Relaxed structures: amorphous SiO2/HfO2 with an oxide layer of 75% Ac and 25% Ta

Each slab has the added oxide between SiO2 below and HfO2 above. Learned potentials melted, quenched and relaxed it. DFT then relaxed only its middle, for up to 12 steps.

A slab (Ac6Hf24O110Si24Ta2), relaxed in r2SCAN:
166
Lattice="10.5 0 0 0 10.5 0 0 0 30" pbc="T T F"
O 6.931 1.698 5.327
O 6.355 4.455 5.556
O 7.755 9.486 5.551
O 8.863 3.273 5.676
O 6.727 7.056 5.826
O 9.401 7.14 5.914
Si 7.271 3.165 5.971
Si 6.895 0.259 6.128
O 5.298 10.439 6.131
O 0.881 2.665 6.164
O 4.234 6.1 6.241
Si 8.002 7.991 6.213
Si 5.842 5.8 6.372
O 1.516 6.285 6.38
O 3.029 1.208 6.749
Si 10.006 3.238 6.813
O 3.01 3.944 6.771
Si 10.464 6.344 6.92
Si 2.876 5.554 6.965
Si 2.219 2.569 7.083
Si 4.367 0.51 7.334
O 10.113 4.796 7.259
O 7.133 3.147 7.584
O 7.339 0.576 7.687
O 8.03 8.326 7.797
O 6.109 5.636 7.959
O 9.803 2.257 8.132
O 5.075 1.674 8.237
O 10.271 7.116 8.344
O 4.183 9.731 8.296
Si 6.678 1.872 8.454
O 2.779 5.827 8.564
O 1.797 2.549 8.663
Si 8.895 7.682 9.002
Si 0.317 2.363 9.412
Si 6.67 5.663 9.46
O 7.778 6.779 9.716
Si 3.651 6.158 9.924
Si 3.937 9.299 9.851
O 6.874 1.874 10.021
O 3.422 7.766 10.032
O 7.48 4.426 10.129
O 5.29 6.008 10.243
O 9.434 8.62 10.201
O 10.003 3.441 10.338
O 0.636 1.143 10.423
O 5.365 9.508 10.548
O 2.854 10.259 10.575
O 3.117 4.87 10.772
Si 8.692 3.934 11.157
Si 1.982 0.898 11.305
O 2.838 2.281 11.444
Si 6.412 2.28 11.527
O 7.727 10.027 11.496
O 5.223 3.413 11.615
Si 3.61 3.664 11.725
Si 8.901 8.929 11.724
Si 6.181 9.926 11.891
O 7.807 2.906 12.098
O 9.162 5.12 12.149
O 5.805 0.985 12.28
O 8.321 7.671 12.501
O 10.021 9.688 12.588
O 1.22 5.94 12.748
O 3.896 6.704 12.739
O 1.675 0.463 12.834
O 5.817 8.864 13.027
Ac 6.531 6.437 13.121
O 3.241 4.211 13.226
Si 10.431 5.032 13.248
O 0.395 3.521 13.344
Si 2.719 5.819 13.396
Si 0.566 10.079 13.737
Ac 3.769 8.667 14.399
O 1.213 8.778 14.414
O 9.862 5.632 14.661
O 0.043 0.61 14.887
Ac 1.934 2.551 14.875
O 2.646 6.223 14.956
O 3.038 0.365 15.125
O 5.695 6.815 15.428
O 4.601 3.495 15.822
O 7.486 3.923 15.799
O 10.286 3.027 16.265
O 6.612 9.3 16.255
Hf 9.183 4.716 16.359
O 5.234 1.094 16.601
O 8.407 6.736 16.649
Ac 0.649 7.61 16.58
Hf 9.663 1.078 16.712
O 7.76 1.398 16.668
Ta 6.12 2.905 16.752
O 3.333 8.537 16.795
Ta 6.729 7.585 16.865
Hf 3.406 0.304 17.018
O 1.103 5.144 17.069
Ac 3.773 5.407 17.066
O 2.297 1.901 17.37
O 9.781 9.636 17.381
Hf 6.6 0.125 17.972
O 5.87 4.373 17.984
O 5.297 7.12 18.2
O 10.251 1.906 18.479
Hf 0.766 3.756 18.496
O 9.396 4.653 18.456
O 6.232 2.108 18.636
O 7.183 8.53 18.626
O 2.263 9.848 18.697
O 4.772 10.202 18.691
Hf 3.636 8.464 18.898
O 10.138 7.33 18.987
O 2.743 3.965 19.063
O 2.621 6.75 19.112
Hf 9.192 9.092 19.313
O 8.093 0.346 19.356
Ac 2.805 1.386 19.998
Hf 6.204 3.668 19.984
O 7.445 5.416 20.081
Hf 9.435 5.936 20.162
Hf 6.241 7.05 20.185
Hf 9.53 1.498 20.323
O 0.754 5.113 20.314
O 4.867 5.423 20.344
O 10.435 10.198 20.328
Hf 2.84 5.365 20.493
O 0.813 2.571 20.707
O 4.576 8.151 20.72
O 4.56 2.846 20.821
O 7.984 2.838 20.766
O 8.156 7.832 20.779
O 9.718 1.447 22.404
O 2.72 1.452 22.407
O 6.223 1.453 22.406
O 2.715 6.701 22.405
O 6.221 6.704 22.402
O 9.724 6.697 22.402
O 2.721 3.978 22.595
O 6.22 3.979 22.593
O 9.72 3.973 22.599
O 2.72 9.228 22.596
O 6.22 9.23 22.594
O 9.722 9.224 22.595
Hf 0.971 2.859 22.887
Hf 4.47 2.862 22.888
Hf 7.969 2.86 22.889
Hf 0.97 8.108 22.889
Hf 4.469 8.113 22.885
Hf 7.969 8.111 22.883
Hf 2.721 0.195 23.988
Hf 6.221 0.196 23.987
Hf 9.72 0.193 23.987
Hf 2.72 5.445 23.986
Hf 6.22 5.446 23.984
Hf 9.72 5.444 23.987
O 0.968 1.485 24.359
O 4.471 1.487 24.358
O 7.971 1.487 24.363
O 0.972 4.294 24.413
O 4.471 4.296 24.413
O 7.967 4.297 24.413
O 0.967 6.735 24.363
O 4.468 6.737 24.355
O 7.97 6.738 24.355
O 0.971 9.544 24.415
O 4.471 9.545 24.415
O 7.969 9.545 24.41

A slab (Ac6Hf24O110Si24Ta2), relaxed in r2SCAN:
166
Lattice="10.5 0 0 0 10.5 0 0 0 30" pbc="T T F"
O 0.493 5.216 5.191
O 2.573 7.153 5.379
O 10.473 7.84 5.634
O 10.097 2.412 5.795
Si 1.056 6.641 5.817
O 5.292 7.533 5.899
O 3.752 9.564 5.931
O 7.954 8.522 6.044
Si 0.107 3.94 6.183
Si 3.743 7.962 6.231
O 7.368 5.939 6.259
O 5.491 1.182 6.398
Si 6.806 7.455 6.515
O 10.063 10.273 6.521
Si 9.496 8.738 6.587
O 2.925 1.389 6.67
Si 4.159 0.345 6.823
O 8.011 1.134 6.931
Si 9.605 1.288 6.903
O 1.523 3.655 6.887
O 6.892 3.44 7.052
O 9.396 4.462 7.121
Si 6.64 1.864 7.329
Si 7.82 4.749 7.284
O 1.114 6.364 7.409
Si 2.595 2.684 7.561
O 3.295 7.754 7.796
O 3.906 3.559 7.88
O 6.683 7.696 8.126
O 9.544 8.254 8.148
O 5.128 5.672 8.348
O 10.08 1.79 8.397
O 4.412 10.347 8.36
Si 2.109 6.927 8.541
O 7.615 5.301 8.803
O 6.284 1.548 8.894
O 2.072 2.208 8.997
Si 4.027 4.717 9.001
Si 6.416 6.373 9.011
O 2.755 5.675 9.36
Si 5.307 0.457 9.581
Si 0.674 1.639 9.614
O 1.234 7.767 9.573
Si 10.09 7.979 9.66
O 1.137 0.2 10.129
O 9.445 6.63 10.254
O 4.498 4.089 10.382
O 6.069 9.826 10.438
O 6.039 6.682 10.546
O 4.422 1.33 10.615
O 9.856 9.125 10.773
O 10.492 2.264 10.93
Si 4.423 2.797 11.318
Si 0.669 9.864 11.459
O 10.001 4.499 11.669
Si 9.484 6.004 11.768
O 1.864 8.991 11.962
O 2.979 2.635 12.088
Si 6.626 6.699 12.087
Ac 3.198 7.143 12.108
Si 6.169 9.491 12.055
O 7.91 5.724 12.202
Si 10.113 3.032 12.296
O 7.157 8.217 12.283
O 5.541 2.877 12.437
O 2.34 5.106 12.636
O 4.692 9.147 12.619
O 0.233 0.257 12.782
O 10.268 6.902 12.795
O 6.707 0.221 12.933
O 5.549 6.134 13.106
Si 2.422 3.683 13.248
O 8.93 2.562 13.305
O 0.853 3.133 13.435
Ac 4.337 0.951 13.693
Ac 6.894 4.041 14.109
Si 0.699 10.482 14.36
O 2.434 7.235 14.495
O 3.304 3.391 14.568
O 2.282 10.234 14.572
Ac 8.189 0.288 14.828
O 9.12 4.82 14.842
O 10.23 9.295 14.885
Ac 10.465 6.866 15.118
O 0.156 1.262 15.195
O 6.032 1.87 15.369
Hf 10.257 3.32 15.367
Hf 3.281 8.649 15.502
O 4.855 9.962 15.652
O 7.783 7.641 15.816
O 1.081 4.615 16.025
O 4.681 7.236 16.125
O 6.226 5.016 16.406
O 8.74 2.563 16.528
Ac 3.343 4.765 16.674
Ta 6.391 6.823 16.656
Hf 5.262 0.908 16.955
O 2.244 8.542 17.087
O 3.383 1.554 17.205
O 7.379 0.108 17.259
Hf 7.96 1.966 18.204
O 6.007 2.482 18.304
O 0.693 3.075 18.504
O 6.527 7.385 18.512
O 5.414 10.078 18.61
O 0.698 6.939 18.677
Hf 2.246 1.881 18.797
O 3.674 6.657 18.829
O 3.5 3.641 18.932
Hf 2.256 8.184 18.99
Hf 7.392 9.296 18.966
O 1.527 10.345 18.973
O 8.761 0.33 19.321
O 8.511 2.929 19.77
O 9.051 5.417 19.809
O 9.037 8.379 19.841
Hf 5.076 3.188 20.06
Hf 5.111 7.009 20.115
Hf 10.26 3.605 20.177
Ta 10.157 6.779 20.224
Hf 10.463 10.305 20.235
O 3.566 1.556 20.315
O 3.716 8.649 20.398
Hf 4.681 10.435 20.409
O 5.735 5.111 20.539
O 0.729 1.669 20.703
O 0.968 8.534 20.744
O 6.316 8.783 20.682
O 6.109 1.492 20.757
O 0.917 5.25 20.784
O 4.997 3.385 22.369
O 10.249 3.379 22.359
O 4.997 6.881 22.37
O 10.246 6.879 22.36
O 4.997 10.381 22.367
O 10.248 10.378 22.363
O 2.278 3.376 22.563
O 7.527 3.377 22.555
O 2.277 6.879 22.565
O 7.524 6.875 22.561
O 2.277 10.378 22.567
O 7.527 10.377 22.553
Hf 1.164 1.627 22.848
Hf 6.412 1.627 22.845
Hf 1.165 5.127 22.845
Hf 1.163 8.627 22.848
Hf 6.412 8.627 22.847
Hf 6.41 5.125 22.852
Hf 9 3.375 23.944
Hf 9.001 6.874 23.946
Hf 8.998 10.375 23.945
Hf 3.75 3.377 23.956
Hf 3.75 6.878 23.957
Hf 3.751 10.377 23.955
O 5.047 1.631 24.321
O 10.295 1.63 24.319
O 5.047 5.128 24.331
O 10.296 5.125 24.316
O 5.049 8.63 24.325
O 10.296 8.624 24.319
O 2.605 1.628 24.38
O 7.854 1.625 24.368
O 2.604 5.128 24.376
O 7.855 5.123 24.374
O 2.606 8.628 24.379
O 7.855 8.628 24.369

A slab (Ac6Hf24O110Si24Ta2), relaxed in r2SCAN:
166
Lattice="10.5 0 0 0 10.5 0 0 0 30" pbc="T T F"
O 1.396 0.926 5.455
O 4.021 1.155 5.496
O 2.792 8.955 5.501
O 6.609 2.054 5.65
O 0.823 3.657 5.76
Si 2.76 0.124 5.915
O 9.337 1.757 5.902
O 4.731 3.863 6.025
O 4.261 6.503 5.952
Si 0.438 2.083 6.145
Si 5.057 2.26 6.183
O 1.676 6.366 6.349
Si 2.963 7.455 6.332
O 9.622 5.495 6.561
Si 7.914 2.068 6.655
Si 0.707 5.04 6.699
Si 5.08 5.308 6.75
O 6.716 5.609 6.763
Si 8.201 5.135 7.332
O 8.079 3.522 7.359
O 2.84 0.066 7.534
O 0.707 1.94 7.727
O 7.493 1.018 7.846
O 5.08 1.998 7.796
O 3.342 8.028 7.809
O 5.368 9.921 8.109
O 1.086 4.467 8.211
O 4.499 5.243 8.279
Si 3.788 9.513 8.302
Si 6.01 0.874 8.525
O 8.447 5.785 8.789
Si 0.792 3.009 8.93
O 8.493 8.41 9.536
O 9.868 3.224 9.684
Si 4.464 5.495 9.856
O 1.808 2.343 9.999
Si 8.724 6.856 9.969
O 3.649 9.38 9.966
O 5.792 1.231 10.07
O 4.679 7.027 10.265
O 7.963 0.37 10.49
O 5.625 4.581 10.538
O 3.056 4.943 10.521
Si 8.719 9.503 10.726
O 10.092 6.829 10.84
O 7.54 6.418 11.025
O 10.293 9.804 10.976
Si 4.189 8.324 11.126
Si 9.429 3.182 11.226
Si 6.856 1.395 11.3
O 7.972 2.602 11.477
Si 1.595 1.944 11.55
O 9.325 4.636 11.94
O 0.113 2.414 12.014
O 5.496 8.905 11.951
O 1.836 0.43 12.055
O 5.642 2.497 12.097
Si 5.622 4.088 12.072
Si 2.869 4.511 12.066
O 8.143 8.858 12.125
O 2.661 2.879 12.347
Si 8.044 5.611 12.297
O 3.159 7.871 12.277
Si 0.48 10.018 12.428
O 6.763 0.496 12.714
O 4.293 4.669 12.83
O 1.599 5.179 12.759
Hf 0.145 6.616 12.822
Si 6.775 9.344 12.847
O 6.83 4.764 12.934
O 0.875 8.527 13.009
O 8.716 6.471 13.472
O 10.16 0.223 13.56
Ac 4.391 1.395 14.021
Ta 2.58 8.214 14.239
O 6.84 9.141 14.437
O 3.637 9.64 14.385
Ac 8.552 1.436 14.757
O 0.628 6.572 14.784
O 3.521 6.787 14.933
O 6.381 2.442 15.043
O 9.575 3.539 15.043
Ac 1.343 4.054 15.304
O 3.047 2.419 15.581
Ac 7.518 5.125 15.607
O 1.609 8.704 15.891
O 5.179 4.838 16.384
O 5.97 7.445 16.384
Ta 6.696 9.213 16.484
O 8.4 10.214 16.544
O 5.392 10.459 16.557
Hf 4.228 6.48 16.793
Hf 0.445 7.222 16.835
O 9.205 6.276 16.934
O 2.033 5.791 17.043
Ac 5.481 2.523 17.247
O 7.817 3.958 17.668
Ac 2.151 10.229 17.898
O 3.6 7.919 18.242
O 10.473 8.847 18.156
O 7.276 8.851 18.334
O 3.577 1.59 18.46
O 0.053 1.101 18.56
O 7.375 1.244 18.611
O 0.302 3.969 18.616
O 4.086 5.34 18.714
Hf 8.88 10.363 18.66
Hf 8.983 5.087 18.8
O 0.349 6.477 18.844
O 6.85 6.07 18.952
Hf 1.949 5.199 19.083
Si 5.524 5.285 19.519
O 5.72 3.704 19.8
Hf 0.197 2.424 20.099
O 1.93 8.987 20.136
O 2.19 3.615 20.235
O 8.874 3.621 20.24
Hf 0.146 7.945 20.22
Hf 7.162 7.856 20.16
Hf 3.607 2.159 20.317
Hf 7.284 2.285 20.287
Hf 3.675 7.961 20.272
O 8.907 9.032 20.281
O 5.44 8.817 20.395
O 8.929 6.473 20.572
O 9 1.124 20.681
O 1.919 1.151 20.715
O 2.089 6.431 20.681
O 5.458 1.318 20.776
O 5.252 6.282 20.767
O 0.194 2.338 22.373
O 3.704 2.338 22.375
O 7.194 2.338 22.376
O 0.199 7.589 22.373
O 3.702 7.587 22.374
O 7.196 7.588 22.374
O 0.199 5.058 22.562
O 3.701 5.057 22.564
O 7.203 5.058 22.566
O 0.194 10.309 22.576
O 3.698 10.308 22.573
O 7.193 10.307 22.575
Hf 1.946 0.92 22.857
Hf 5.446 0.925 22.862
Hf 8.943 0.921 22.859
Hf 1.95 6.172 22.851
Hf 5.451 6.175 22.851
Hf 8.95 6.173 22.852
Hf 0.197 3.585 23.956
Hf 3.699 3.586 23.958
Hf 7.198 3.587 23.96
Hf 0.195 8.832 23.962
Hf 3.697 8.833 23.962
Hf 7.193 8.832 23.963
O 1.947 2.286 24.329
O 5.447 2.29 24.339
O 8.944 2.287 24.332
O 1.946 7.533 24.329
O 5.447 7.535 24.333
O 8.947 7.535 24.331
O 1.947 4.728 24.376
O 5.449 4.732 24.377
O 8.951 4.73 24.382
O 1.946 9.976 24.385
O 5.444 9.979 24.391
O 8.942 9.976 24.387

A slab (Ac6Hf24O110Si24Ta2), relaxed in r2SCAN:
166
Lattice="10.5 0 0 0 10.5 0 0 0 30" pbc="T T F"
O 1.267 0.123 5.309
O 0.49 7.967 5.414
O 6.557 0.323 5.503
O 2.345 2.781 5.481
O 9.202 10.196 5.55
O 3.813 0.568 5.621
O 9.549 5.747 5.802
Si 2.338 1.19 5.939
O 5.148 8.707 5.91
Si 0.176 9.542 5.881
O 1.743 5.409 5.966
O 7.135 4.186 6.127
O 4.388 4.452 6.194
Si 0.481 6.482 6.199
O 7.004 6.656 6.223
Si 5.132 10.328 6.166
Si 2.765 4.144 6.336
Si 7.849 10.387 6.434
Si 8.097 5.47 6.503
Si 6.256 7.944 6.841
Si 5.749 4.013 7.018
O 7.51 8.94 7.105
O 1.971 1.234 7.522
O 0.181 9.492 7.495
O 5.652 2.505 7.572
O 7.8 0.941 7.696
O 5.297 0.058 7.792
O 0.517 6.892 7.773
O 2.685 3.723 7.907
O 8.501 5.274 8.078
O 5.387 7.601 8.172
Si 6.307 1.23 8.343
O 5.978 4.854 8.408
Si 0.326 8.301 8.564
Si 2.272 2.344 8.652
O 9.339 8.219 9.148
Si 7.321 5.211 9.233
O 1.135 3.087 9.678
O 1.428 8.426 9.727
O 3.242 1.689 9.79
Si 5.489 7.424 9.753
O 6.484 0.857 9.923
O 6.918 6.639 9.946
O 7.522 4.043 10.345
O 4.286 6.57 10.352
O 5.42 8.892 10.496
Si 9.059 8.076 10.693
Si 6.534 10.017 10.853
O 1.48 0.153 11.03
O 7.86 9.096 10.987
O 9.123 6.518 11.086
Si 1.442 3.738 11.165
Si 1.3 9.07 11.241
Si 2.713 1.197 11.31
O 2.674 4.822 11.309
O 10.206 8.813 11.615
Si 4.082 5.609 11.652
O 5.409 4.664 11.77
Si 6.887 4.03 11.873
O 0.149 4.491 11.86
O 1.963 2.474 12.04
O 3.832 0.537 12.191
Si 9.451 5.534 12.352
O 2.131 8.421 12.419
O 6.477 10.493 12.39
O 6.648 2.59 12.565
O 8.068 4.754 12.73
O 3.927 6.442 13.002
Si 6.887 1.231 13.387
O 9.919 6.501 13.534
Ac 4.279 9.112 13.587
O 6.588 7.842 13.667
Ac 8.831 8.969 13.915
O 8.361 1.057 13.964
Ac 1.804 6.389 14.131
O 5.821 0.801 14.588
Si 6.488 7.409 15.232
O 2.349 8.613 15.527
O 10.291 9.997 15.488
O 0.525 4.129 15.713
O 6.259 5.853 15.693
O 5.227 8.247 15.805
O 7.903 7.901 15.863
Ac 9.874 2.033 16.036
O 2.722 5.822 16.224
Ta 5.979 0.966 16.499
O 5.542 2.745 16.482
Ta 1.038 9.339 16.734
O 0.375 7.27 16.755
O 7.757 0.618 16.93
O 1.779 0.531 17.023
O 8.245 3.714 16.992
Hf 6.387 4.46 17.038
Hf 0.982 5.389 17.108
O 4.572 0.059 17.244
Ac 3.859 7.38 17.663
Ac 8.7 7.405 18.168
O 4.82 4.941 18.296
O 10.056 9.529 18.297
O 9.812 2.046 18.643
O 10.052 5.248 18.598
O 2.117 9.019 18.581
O 7.285 5.342 18.733
Hf 3.127 0.514 18.771
O 2.138 5.439 18.846
O 2.014 2.349 18.872
O 7.277 9.252 18.872
O 7.261 2.126 18.954
Hf 8.517 0.362 19.11
O 4.48 2.062 19.149
Hf 8.68 3.749 19.129
Hf 3.404 3.82 19.364
O 5.015 7.27 19.823
O 4.538 10.056 19.896
O 10.138 7.4 20.172
Hf 0.836 9.018 20.296
Hf 0.65 2.05 20.372
Hf 6.047 5.647 20.37
Hf 0.765 5.681 20.41
Hf 6.045 8.97 20.421
Hf 5.999 2.2 20.468
O 9.985 0.283 20.55
O 10.083 3.797 20.619
O 2.053 0.376 20.661
O 7.365 3.822 20.831
O 4.835 3.986 20.769
O 7.18 0.395 20.853
O 2.098 3.887 20.924
O 7.3 7.237 20.896
O 2.011 7.348 20.903
O 0.91 2.089 22.513
O 6.156 2.095 22.519
O 0.902 5.593 22.517
O 6.154 5.589 22.504
O 0.903 9.084 22.519
O 6.157 9.085 22.512
O 3.434 2.087 22.712
O 8.683 2.091 22.707
O 3.428 5.589 22.706
O 8.681 5.591 22.716
O 3.431 9.087 22.707
O 8.682 9.092 22.72
Hf 2.319 0.337 22.998
Hf 7.57 0.341 23.003
Hf 2.318 3.838 22.996
Hf 7.567 3.842 22.997
Hf 2.313 7.338 23.001
Hf 7.569 7.34 22.997
Hf 4.902 2.088 24.102
Hf 10.154 2.091 24.096
Hf 4.904 5.588 24.089
Hf 10.152 5.59 24.104
Hf 4.902 9.086 24.094
Hf 10.154 9.09 24.106
O 0.947 0.34 24.469
O 3.756 0.336 24.525
O 6.196 0.338 24.47
O 9.007 0.347 24.531
O 0.947 3.842 24.469
O 3.756 3.84 24.523
O 6.196 3.845 24.469
O 9.005 3.839 24.526
O 0.946 7.341 24.479
O 3.755 7.338 24.521
O 6.195 7.335 24.465
O 9.004 7.341 24.531

A slab (Ac6Hf24O110Si24Ta2), relaxed in r2SCAN:
166
Lattice="10.5 0 0 0 10.5 0 0 0 30" pbc="T T F"
O 7.506 3.908 5.259
O 5.923 6.235 5.449
O 10.264 2.8 5.536
Si 8.931 3.667 6.045
Si 6.281 4.722 6.02
O 4.933 3.802 6.092
O 3.517 6.931 6.078
O 5.306 8.948 6.091
O 1.143 0.468 6.167
O 2.437 2.69 6.173
Si 5.055 7.336 6.314
O 4.754 1.205 6.384
O 9.44 5.187 6.355
Si 0.943 2.064 6.452
O 1.452 8.335 6.573
Si 3.985 2.627 6.721
O 1.377 5.684 6.898
Si 4.836 10.209 7.049
Si 2.263 7.018 7.081
Si 1.723 9.815 7.151
O 8.547 2.899 7.428
O 6.855 5.044 7.51
O 3.308 9.922 7.477
Si 10.419 5.594 7.576
O 5.298 7.05 7.902
O 0.447 2.175 8.021
O 3.798 2.827 8.326
O 10.167 6.987 8.353
O 5.816 10.239 8.355
Si 6.586 6.3 8.494
Si 9.658 3 8.607
O 7.691 7.498 8.559
O 1.031 9.946 8.573
O 2.628 7.058 8.661
O 10.247 4.505 8.759
Si 9.042 7.43 9.416
Si 3.726 2.17 9.82
Si 6.185 0.334 9.857
O 7.824 0.423 10.042
O 2.751 0.829 10.038
O 6.315 5.784 10
O 9.417 8.854 9.982
Si 1.511 10.266 10.049
O 5.278 1.688 10.069
O 9.316 2.523 10.096
Si 2.822 7.415 10.22
O 8.771 6.402 10.64
O 1.803 8.706 10.637
O 3.114 3.342 10.741
O 4.217 8.083 10.659
O 0.187 0.31 10.848
Si 9.095 10.197 10.819
O 2.664 6.029 11.053
O 5.794 9.944 11.142
Si 7.426 5.632 11.172
O 7.718 4.064 11.361
Si 9.114 3.285 11.516
O 10.336 4.294 11.789
Si 3.217 4.62 11.775
Si 4.649 9.072 11.889
O 8.908 9.84 12.357
O 4.636 4.56 12.45
O 7.053 6.235 12.599
O 3.519 9.897 12.713
O 9.011 2.332 12.828
O 2.108 4.449 12.987
O 5.396 8.201 13.018
Si 0.551 4.84 13.146
Ac 0.658 8.75 13.159
O 0.209 6.363 13.474
Si 6.197 6.999 13.728
Si 9.051 2.967 14.388
O 10.398 3.981 14.433
O 5.637 0.774 14.539
Ac 5.131 3.65 14.616
Ac 7.905 10.306 14.601
Hf 3.812 0.153 14.695
O 3.187 2.016 14.734
O 7.728 3.769 14.71
O 5.295 6.112 14.702
O 7.208 7.774 14.746
O 9.671 8.692 14.865
O 1.631 10.144 14.943
O 9.441 1.737 15.351
O 3.567 8.616 15.555
Ac 9.241 6.587 15.674
Ac 1.336 1.896 16.284
O 1.075 7.322 16.282
Ta 1.901 8.911 16.528
Ac 5.564 7.787 16.66
O 3.798 4.521 16.82
O 7.15 9.815 16.925
O 3.36 0.23 16.986
O 7.199 6.017 17.197
O 0.432 10.059 17.289
O 1.404 3.414 18.305
O 2.594 8.671 18.379
Ta 3.707 4.95 18.55
Hf 7.092 0.06 18.697
O 4.863 6.53 18.698
O 9.374 6.48 18.69
O 5.379 1.254 18.773
O 8.856 1.257 18.753
O 8.9 3.974 18.822
O 5.574 4.073 18.855
Hf 7.292 5.189 18.919
O 2.074 6.036 18.91
Hf 3.696 10.421 18.982
O 1.803 0.861 19.056
O 5.603 9.148 19.086
Hf 10.361 10.388 19.134
Hf 0.247 4.926 19.2
O 8.517 9.276 19.483
O 3.437 3.545 19.948
O 0.392 8.762 20.202
Hf 5.433 2.555 20.317
Hf 2.062 7.59 20.271
Hf 9.162 7.598 20.311
Hf 1.831 2.339 20.383
Hf 8.804 2.542 20.377
Hf 5.169 7.653 20.386
O 7.163 6.691 20.483
O 3.586 8.923 20.607
O 0.191 3.614 20.735
O 7.174 3.687 20.677
O 0.033 1.078 20.848
O 7.104 1.134 20.769
O 3.686 1.175 20.811
O 0.262 6.299 20.841
O 3.693 6.328 20.896
O 1.914 2.26 22.481
O 5.415 2.264 22.481
O 8.915 2.259 22.482
O 1.913 7.508 22.465
O 5.411 7.512 22.464
O 8.917 7.508 22.468
O 1.914 4.978 22.666
O 5.416 4.983 22.668
O 8.918 4.978 22.664
O 1.913 10.233 22.672
O 5.416 10.237 22.676
O 8.914 10.233 22.672
Hf 0.167 6.095 22.947
Hf 3.664 6.094 22.946
Hf 7.168 6.095 22.945
Hf 0.164 0.847 22.964
Hf 3.664 0.847 22.963
Hf 7.166 0.848 22.965
Hf 1.915 3.51 24.063
Hf 5.416 3.512 24.063
Hf 8.917 3.512 24.062
Hf 1.913 8.754 24.054
Hf 5.414 8.755 24.054
Hf 8.914 8.756 24.055
O 0.168 2.213 24.44
O 3.666 2.213 24.439
O 7.166 2.215 24.44
O 0.168 7.459 24.424
O 3.663 7.457 24.422
O 7.163 7.46 24.418
O 0.165 4.657 24.482
O 3.664 4.656 24.479
O 7.168 4.657 24.478
O 0.162 9.9 24.485
O 3.663 9.899 24.483
O 7.165 9.901 24.487
